Relaxed structures from a DFT study of interstitial Co at the 30° Shockley partial in Si (Fd-3m)

They can include metastable forms and reference structures, such as a clean host or a free molecule. Learned potentials proposed many of the starting structures, and made any amorphous part.

The defect in the perfect supercell (CoSi576, charge -1), relaxed in r2SCAN:
577
Lattice="20.0042 -18.8602 0 20.0042 18.8602 0 0 0 15.3993" pbc="T T T"
Si 20.004 -18.855 0
Si 20.004 -16.498 0
Si 22.226 -15.712 0
Si 15.557 -13.358 0
Si 22.227 -13.355 -0.001
Si 17.779 -12.571 0
Si 24.449 -12.569 -0.001
Si 11.112 -10.213 0
Si 17.78 -10.213 0
Si 13.335 -9.427 0
Si 20.002 -9.427 -0.001
Si 13.335 -7.069 0
Si 20.002 -7.069 -0.001
Si 26.661 -7.069 0.004
Si 8.89 -6.282 0
Si 15.557 -6.282 -0.001
Si 22.224 -6.283 0
Si 28.879 -6.286 0.004
Si 8.89 -3.925 0
Si 15.558 -3.925 -0.001
Si 22.226 -3.926 -0.001
Si 28.897 -3.929 -0.001
Si 35.571 -3.93 0.001
Si 4.443 -3.14 0
Si 11.113 -3.138 0
Si 17.78 -3.138 -0.001
Si 24.449 -3.141 -0.001
Si 31.122 -3.145 -0.001
Si 4.443 -0.783 0
Si 11.113 -0.78 -0.001
Si 17.78 -0.781 -0.001
Si 24.449 -0.783 0
Si 31.115 -0.787 0.001
Si 37.788 -0.782 0
Si 6.665 0.002 0
Si 13.336 0.008 -0.001
Si 20.003 0.005 -0.001
Si 26.672 0.002 0
Si 33.339 -0.001 0
Si 6.665 2.358 0
Si 20.002 2.363 -0.001
Si 26.671 2.36 0
Si 33.339 2.357 0
Si 8.885 3.143 0
Si 22.225 3.148 0
Si 28.894 3.146 0
Si 35.561 3.145 0
Si 8.884 5.498 -0.001
Si 22.224 5.506 0
Si 28.893 5.503 0
Si 11.102 6.282 -0.001
Si 24.448 6.291 0
Si 31.116 6.289 0
Si 11.106 8.634 0.018
Si 24.45 8.649 0.001
Si 13.318 9.402 0.043
Si 20.008 9.435 0.002
Si 26.672 9.434 0.001
Si 20.004 11.793 -0.001
Si 26.672 11.792 0
Si 15.558 12.577 0.001
Si 22.226 12.577 0.001
Si 22.226 14.934 0
Si 17.783 15.723 0
Si 18.89 -15.715 1.925
Si 18.891 -13.357 1.925
Si 25.559 -13.356 1.925
Si 14.445 -12.571 1.925
Si 21.113 -12.57 1.924
Si 14.446 -10.213 1.924
Si 21.114 -10.213 1.924
Si 27.774 -10.213 1.928
Si 10.002 -9.427 1.925
Si 16.668 -9.427 1.924
Si 23.337 -9.427 1.923
Si 29.992 -9.429 1.928
Si 10.002 -7.069 1.925
Si 16.668 -7.069 1.924
Si 23.332 -7.069 1.927
Si 30.003 -7.073 1.919
Si 12.224 -6.282 1.925
Si 18.89 -6.283 1.924
Si 25.553 -6.284 1.928
Si 32.23 -6.307 1.888
Si 5.556 -3.925 1.925
Si 12.224 -3.925 1.924
Si 18.892 -3.925 1.924
Si 25.561 -3.926 1.925
Si 32.226 -3.946 1.921
Si 7.779 -3.139 1.925
Si 14.447 -3.138 1.924
Si 21.115 -3.139 1.924
Si 27.786 -3.142 1.923
Si 34.447 -3.148 1.921
Si 1.11 -0.783 1.925
Si 7.779 -0.781 1.925
Si 14.447 -0.78 1.924
Si 21.114 -0.781 1.924
Si 27.783 -0.784 1.925
Si 34.449 -0.79 1.924
Si 3.332 0.004 1.925
Si 10.002 0.006 1.925
Si 16.669 0.007 1.924
Si 23.337 0.004 1.924
Si 30.006 0.002 1.925
Si 36.671 0 1.924
Si 3.332 2.361 1.925
Si 10.003 2.363 1.924
Si 16.667 2.365 1.922
Si 23.337 2.362 1.924
Si 30.004 2.359 1.926
Si 36.672 2.358 1.925
Si 5.554 3.147 1.925
Si 25.56 3.147 1.925
Si 32.227 3.145 1.925
Si 12.226 3.152 1.924
Si 18.89 3.15 1.924
Si 12.226 5.509 1.922
Si 18.887 5.508 1.921
Si 25.559 5.504 1.925
Si 32.227 5.502 1.925
Si 7.776 6.289 1.924
Si 14.451 6.295 1.921
Si 21.112 6.292 1.924
Si 27.782 6.29 1.925
Si 21.118 8.65 1.926
Si 27.784 8.648 1.925
Si 14.464 8.654 1.925
Si 16.683 9.441 1.921
Si 23.34 9.434 1.927
Si 16.674 11.798 1.921
Si 23.338 11.792 1.926
Si 18.896 12.577 1.927
Si 25.561 12.578 1.926
Si 18.893 14.934 1.925
Si 21.115 15.72 1.926
Si 20.001 -18.858 3.85
Si 20.002 -16.501 3.85
Si 22.224 -15.714 3.85
Si 15.556 -13.358 3.85
Si 22.224 -13.356 3.85
Si 17.779 -12.571 3.849
Si 24.447 -12.57 3.849
Si 11.113 -10.213 3.85
Si 17.779 -10.213 3.849
Si 13.335 -9.427 3.85
Si 20.001 -9.427 3.848
Si 13.335 -7.069 3.85
Si 20 -7.069 3.85
Si 26.672 -7.07 3.849
Si 8.891 -6.282 3.85
Si 15.557 -6.283 3.849
Si 28.897 -6.287 3.846
Si 8.891 -3.925 3.85
Si 15.558 -3.925 3.849
Si 22.226 -3.925 3.849
Si 28.897 -3.929 3.849
Si 35.559 -3.93 3.848
Si 11.113 -3.139 3.85
Si 17.781 -3.139 3.849
Si 24.45 -3.14 3.849
Si 31.122 -3.146 3.845
Si 4.445 -0.782 3.85
Si 11.114 -0.781 3.849
Si 17.78 -0.782 3.849
Si 24.449 -0.782 3.85
Si 31.116 -0.788 3.849
Si 37.783 -0.785 3.85
Si 6.667 0.005 3.85
Si 13.336 0.006 3.849
Si 20.003 0.005 3.849
Si 26.672 0.003 3.85
Si 33.339 -0.001 3.849
Si 6.668 2.362 3.849
Si 13.335 2.363 3.849
Si 20.002 2.363 3.849
Si 33.338 2.357 3.85
Si 8.89 3.149 3.849
Si 15.559 3.149 3.85
Si 22.225 3.148 3.849
Si 35.56 3.145 3.85
Si 8.891 5.507 3.848
Si 15.555 5.506 3.848
Si 22.224 5.506 3.849
Si 11.114 6.293 3.847
Si 17.779 6.293 3.849
Si 24.448 6.291 3.85
Si 31.116 6.289 3.85
Si 11.115 8.651 3.846
Si 17.782 8.651 3.85
Si 13.34 9.437 3.845
Si 13.325 11.794 3.836
Si 26.673 11.792 3.85
Si 15.553 12.573 3.845
Si 17.778 15.717 3.849
Si 24.444 -10.212 3.851
Si 26.666 -9.428 3.852
Si 22.221 -6.283 3.851
Si 4.445 -3.139 3.85
Si 26.671 2.36 3.85
Si 28.894 3.146 3.85
Si 28.893 5.504 3.85
Si 24.452 8.648 3.851
Si 20.005 9.434 3.852
Si 26.673 9.434 3.85
Si 20.006 11.792 3.852
Si 22.228 12.577 3.852
Si 22.227 14.934 3.85
Si 18.89 -15.715 5.775
Si 18.89 -13.357 5.774
Si 25.56 -13.355 5.774
Si 14.445 -12.571 5.775
Si 21.112 -12.571 5.774
Si 14.446 -10.213 5.775
Si 21.109 -10.213 5.774
Si 27.784 -10.211 5.774
Si 10.003 -9.427 5.775
Si 16.668 -9.427 5.774
Si 23.33 -9.427 5.774
Si 10.002 -7.069 5.775
Si 16.667 -7.069 5.774
Si 23.335 -7.069 5.774
Si 30.009 -7.068 5.774
Si 12.224 -6.283 5.775
Si 18.888 -6.283 5.774
Si 25.559 -6.285 5.774
Si 32.234 -6.286 5.774
Si 5.557 -3.925 5.775
Si 12.224 -3.925 5.774
Si 18.891 -3.925 5.774
Si 25.562 -3.927 5.774
Si 32.226 -3.93 5.775
Si 7.779 -3.139 5.775
Si 14.447 -3.139 5.774
Si 21.114 -3.139 5.774
Si 27.786 -3.143 5.774
Si 34.45 -3.144 5.775
Si 1.109 -0.783 5.775
Si 7.78 -0.781 5.774
Si 14.447 -0.781 5.774
Si 21.114 -0.781 5.774
Si 27.783 -0.785 5.774
Si 34.449 -0.787 5.775
Si 3.332 0.004 5.775
Si 10.002 0.005 5.774
Si 16.67 0.004 5.774
Si 23.337 0.004 5.774
Si 30.007 0 5.775
Si 36.672 0 5.775
Si 3.333 2.361 5.774
Si 10.002 2.363 5.774
Si 16.669 2.361 5.774
Si 23.336 2.362 5.775
Si 30.005 2.358 5.775
Si 36.672 2.358 5.775
Si 5.555 3.148 5.774
Si 12.225 3.15 5.774
Si 18.891 3.149 5.774
Si 25.559 3.147 5.775
Si 32.227 3.144 5.775
Si 12.224 5.507 5.774
Si 18.89 5.507 5.774
Si 25.559 5.505 5.775
Si 32.227 5.502 5.775
Si 7.779 6.292 5.774
Si 14.447 6.293 5.774
Si 21.114 6.291 5.775
Si 27.782 6.291 5.775
Si 21.117 8.649 5.775
Si 27.785 8.648 5.775
Si 14.442 8.65 5.774
Si 10.006 9.433 5.774
Si 16.667 9.434 5.775
Si 23.34 9.434 5.775
Si 16.662 11.792 5.775
Si 23.342 11.792 5.775
Si 18.888 12.575 5.775
Si 25.563 12.578 5.775
Si 18.89 14.933 5.775
Si 21.113 15.719 5.775
Si 20.001 -18.858 7.7
Si 20.002 -16.501 7.699
Si 22.224 -15.714 7.699
Si 15.556 -13.358 7.7
Si 22.224 -13.356 7.699
Si 17.779 -12.571 7.7
Si 24.446 -12.57 7.698
Si 11.113 -10.213 7.7
Si 17.779 -10.213 7.7
Si 24.444 -10.212 7.696
Si 13.335 -9.427 7.7
Si 20.001 -9.427 7.7
Si 26.665 -9.427 7.695
Si 13.335 -7.069 7.7
Si 20 -7.069 7.698
Si 26.671 -7.069 7.698
Si 8.891 -6.282 7.7
Si 15.557 -6.283 7.7
Si 22.222 -6.283 7.697
Si 28.897 -6.287 7.701
Si 8.891 -3.925 7.7
Si 15.558 -3.925 7.699
Si 22.226 -3.925 7.699
Si 28.897 -3.929 7.7
Si 35.559 -3.93 7.701
Si 4.444 -3.139 7.699
Si 11.113 -3.138 7.699
Si 17.781 -3.139 7.699
Si 24.45 -3.14 7.699
Si 31.122 -3.146 7.704
Si 4.445 -0.782 7.699
Si 11.113 -0.781 7.699
Si 17.78 -0.782 7.7
Si 24.449 -0.782 7.699
Si 31.116 -0.788 7.7
Si 37.783 -0.786 7.7
Si 6.667 0.005 7.699
Si 13.336 0.006 7.699
Si 20.003 0.005 7.699
Si 26.672 0.003 7.699
Si 33.339 -0.001 7.701
Si 6.668 2.362 7.699
Si 13.335 2.363 7.699
Si 20.002 2.363 7.7
Si 26.671 2.36 7.699
Si 33.338 2.357 7.7
Si 8.89 3.149 7.699
Si 15.559 3.149 7.699
Si 22.225 3.148 7.7
Si 28.894 3.146 7.699
Si 35.56 3.145 7.7
Si 8.89 5.507 7.699
Si 15.555 5.506 7.7
Si 22.224 5.506 7.7
Si 28.893 5.504 7.7
Si 11.114 6.293 7.7
Si 17.779 6.293 7.7
Si 24.448 6.291 7.7
Si 31.116 6.289 7.7
Si 24.452 8.648 7.699
Si 11.115 8.651 7.701
Si 17.781 8.651 7.7
Si 13.34 9.437 7.704
Si 20.005 9.434 7.699
Si 26.674 9.434 7.7
Si 13.325 11.793 7.713
Si 20.006 11.792 7.698
Si 26.673 11.792 7.7
Si 15.553 12.572 7.704
Si 22.228 12.577 7.698
Si 22.226 14.935 7.699
Si 17.778 15.717 7.701
Si 18.89 -15.715 9.625
Si 18.891 -13.357 9.624
Si 25.558 -13.356 9.623
Si 14.445 -12.571 9.625
Si 21.113 -12.57 9.624
Si 14.446 -10.213 9.625
Si 21.115 -10.213 9.624
Si 27.773 -10.213 9.619
Si 10.002 -9.427 9.625
Si 16.668 -9.427 9.625
Si 23.338 -9.427 9.624
Si 29.991 -9.429 9.619
Si 10.002 -7.069 9.625
Si 16.668 -7.069 9.624
Si 23.332 -7.069 9.621
Si 30.003 -7.073 9.629
Si 12.224 -6.282 9.625
Si 18.89 -6.283 9.624
Si 25.553 -6.284 9.62
Si 5.556 -3.925 9.624
Si 12.224 -3.925 9.624
Si 18.892 -3.925 9.624
Si 25.561 -3.926 9.623
Si 32.226 -3.947 9.628
Si 7.779 -3.139 9.624
Si 14.447 -3.138 9.624
Si 21.115 -3.139 9.624
Si 27.786 -3.142 9.625
Si 34.447 -3.149 9.628
Si 1.11 -0.783 9.624
Si 7.779 -0.781 9.624
Si 14.447 -0.78 9.624
Si 21.114 -0.782 9.624
Si 27.783 -0.784 9.624
Si 34.449 -0.79 9.625
Si 3.332 0.004 9.624
Si 10.002 0.006 9.624
Si 16.669 0.007 9.624
Si 23.337 0.004 9.624
Si 30.006 0.002 9.624
Si 36.671 0 9.625
Si 3.332 2.361 9.624
Si 10.003 2.363 9.624
Si 16.667 2.365 9.626
Si 23.337 2.362 9.625
Si 30.004 2.359 9.624
Si 36.672 2.358 9.625
Si 5.554 3.147 9.624
Si 25.56 3.147 9.625
Si 32.227 3.145 9.625
Si 12.225 3.152 9.624
Si 18.89 3.15 9.625
Si 12.226 5.509 9.625
Si 18.887 5.508 9.627
Si 25.559 5.504 9.625
Si 32.227 5.502 9.625
Si 7.775 6.29 9.623
Si 14.45 6.296 9.627
Si 21.112 6.292 9.625
Si 27.782 6.29 9.625
Si 21.118 8.65 9.624
Si 27.784 8.648 9.625
Si 14.464 8.655 9.625
Si 16.683 9.441 9.629
Si 23.34 9.434 9.623
Si 16.674 11.798 9.628
Si 23.338 11.792 9.624
Si 18.896 12.576 9.623
Si 25.561 12.577 9.624
Si 18.893 14.934 9.625
Si 21.114 15.72 9.624
Si 32.231 -6.308 9.662
Si 20.004 -18.855 11.55
Si 20.004 -16.498 11.549
Si 22.226 -15.712 11.549
Si 15.557 -13.358 11.549
Si 22.226 -13.355 11.549
Si 17.779 -12.571 11.549
Si 24.448 -12.569 11.549
Si 11.113 -10.213 11.55
Si 17.78 -10.213 11.549
Si 24.452 -10.211 11.55
Si 13.335 -9.427 11.55
Si 20.002 -9.427 11.549
Si 13.335 -7.069 11.55
Si 20.002 -7.069 11.549
Si 26.661 -7.069 11.544
Si 8.89 -6.282 11.55
Si 15.557 -6.282 11.549
Si 22.224 -6.283 11.548
Si 28.88 -6.286 11.544
Si 8.89 -3.925 11.549
Si 15.558 -3.925 11.549
Si 22.226 -3.925 11.549
Si 28.897 -3.929 11.549
Si 35.57 -3.93 11.548
Si 4.443 -3.141 11.549
Si 11.113 -3.138 11.549
Si 17.781 -3.139 11.549
Si 24.449 -3.141 11.549
Si 31.122 -3.145 11.55
Si 4.443 -0.784 11.549
Si 11.113 -0.78 11.549
Si 17.78 -0.781 11.549
Si 24.449 -0.783 11.549
Si 31.115 -0.787 11.549
Si 37.787 -0.782 11.55
Si 6.665 0.002 11.549
Si 13.336 0.008 11.549
Si 20.003 0.005 11.549
Si 26.672 0.002 11.549
Si 33.339 -0.001 11.55
Si 6.664 2.358 11.549
Si 13.336 2.365 11.55
Si 20.002 2.363 11.549
Si 26.671 2.36 11.549
Si 33.339 2.357 11.549
Si 8.885 3.143 11.548
Si 22.225 3.148 11.549
Si 28.894 3.146 11.55
Si 35.561 3.145 11.55
Si 8.883 5.498 11.548
Si 22.224 5.506 11.55
Si 28.893 5.503 11.55
Si 11.101 6.282 11.548
Si 24.448 6.291 11.549
Si 31.116 6.289 11.55
Si 11.103 8.634 11.528
Si 24.45 8.649 11.549
Si 13.315 9.401 11.506
Si 20.008 9.435 11.548
Si 26.672 9.434 11.549
Si 26.672 11.792 11.55
Si 15.558 12.576 11.549
Si 22.226 12.577 11.549
Si 22.226 14.934 11.549
Si 26.676 -9.427 11.552
Si 15.558 3.156 11.551
Si 15.547 5.515 11.562
Si 17.774 6.296 11.551
Si 17.788 8.653 11.555
Si 13.35 11.778 11.577
Si 20.004 11.792 11.551
Si 17.783 15.722 11.55
Si 18.892 -15.713 13.474
Si 18.892 -13.356 13.474
Si 25.563 -13.352 13.473
Si 14.445 -12.571 13.474
Si 21.114 -12.57 13.474
Si 14.446 -10.213 13.474
Si 21.114 -10.212 13.473
Si 27.807 -10.203 13.474
Si 10.001 -9.427 13.475
Si 16.669 -9.427 13.474
Si 23.337 -9.427 13.473
Si 10.001 -7.069 13.475
Si 16.668 -7.069 13.474
Si 23.334 -7.069 13.473
Si 29.985 -7.052 13.474
Si 12.223 -6.282 13.474
Si 18.891 -6.283 13.474
Si 25.556 -6.285 13.473
Si 32.184 -6.248 13.475
Si 5.556 -3.925 13.475
Si 12.224 -3.924 13.474
Si 18.892 -3.925 13.474
Si 25.561 -3.927 13.474
Si 32.244 -3.922 13.474
Si 7.778 -3.139 13.474
Si 14.447 -3.138 13.474
Si 21.115 -3.139 13.474
Si 27.784 -3.143 13.474
Si 34.465 -3.142 13.475
Si 1.111 -0.782 13.474
Si 7.778 -0.782 13.474
Si 14.447 -0.78 13.474
Si 21.114 -0.781 13.474
Si 27.783 -0.785 13.474
Si 34.453 -0.785 13.474
Si 3.333 0.005 13.474
Si 10.001 0.005 13.474
Si 16.669 0.007 13.474
Si 23.337 0.004 13.474
Si 30.006 0.001 13.474
Si 36.674 0.004 13.475
Si 3.334 2.363 13.474
Si 10.001 2.362 13.474
Si 16.668 2.364 13.474
Si 23.336 2.361 13.474
Si 30.005 2.358 13.474
Si 36.674 2.36 13.474
Si 5.556 3.15 13.474
Si 25.56 3.147 13.474
Si 32.227 3.144 13.475
Si 12.223 3.153 13.473
Si 18.89 3.15 13.474
Si 12.219 5.51 13.473
Si 18.888 5.508 13.474
Si 25.559 5.504 13.474
Si 32.227 5.502 13.475
Si 7.782 6.297 13.473
Si 14.427 6.332 13.473
Si 21.113 6.292 13.474
Si 27.782 6.29 13.475
Si 27.783 8.648 13.475
Si 14.447 8.683 13.474
Si 21.117 8.65 13.475
Si 10.041 9.448 13.473
Si 16.67 9.434 13.474
Si 23.339 9.434 13.475
Co 12.855 10.442 13.475
Si 16.667 11.791 13.474
Si 23.338 11.792 13.475
Si 18.888 12.575 13.475
Si 25.56 12.577 13.475
Si 18.893 14.933 13.474
Si 21.114 15.72 13.475
Si 24.451 -10.211 15.397
Si 26.675 -9.427 15.395
Si 13.336 2.366 15.397
Si 15.558 3.157 15.397
Si 15.547 5.515 15.385
Si 17.774 6.295 15.397
Si 17.787 8.653 15.393
Si 13.351 11.78 15.373
